Relaxed surfaces of VO2 (P42/mnm)

Miller indices refer to the conventional cell with roughly a = 4.5 Å, c = 2.9 Å. A slab's termination, or an adsorbate's site, needn't be the most stable one. Unless it was free, the lattice is the bulk crystal's, which may come from another functional.

A (110) slab (16 O and 8 V atoms, net moment 8 μB), relaxed in r2SCAN:
24
Lattice="2.8295 0 0 0 6.4209 0 0 0 26.7576" pbc="T T F"
O 2.82 6.417 7.171
V 1.322 6.417 8.235
O 1.4 1.99 8.366
O 1.4 4.422 8.366
V 2.815 3.206 8.785
O 2.828 6.417 9.689
O 2.818 3.206 10.502
V 2.825 6.417 11.491
O 1.408 1.279 11.709
O 1.408 5.133 11.709
V 1.405 3.206 11.949
O 2.823 3.206 13.14
O 2.826 6.417 13.608
V 1.415 6.417 14.799
O 1.411 1.923 15.039
O 1.411 4.489 15.039
V 2.825 3.206 15.257
O 0.002 6.417 16.246
O 2.821 3.206 17.059
V 0.005 6.417 17.963
O 1.42 1.212 18.382
O 1.42 5.2 18.382
V 1.498 3.206 18.513
O 0 3.206 19.577
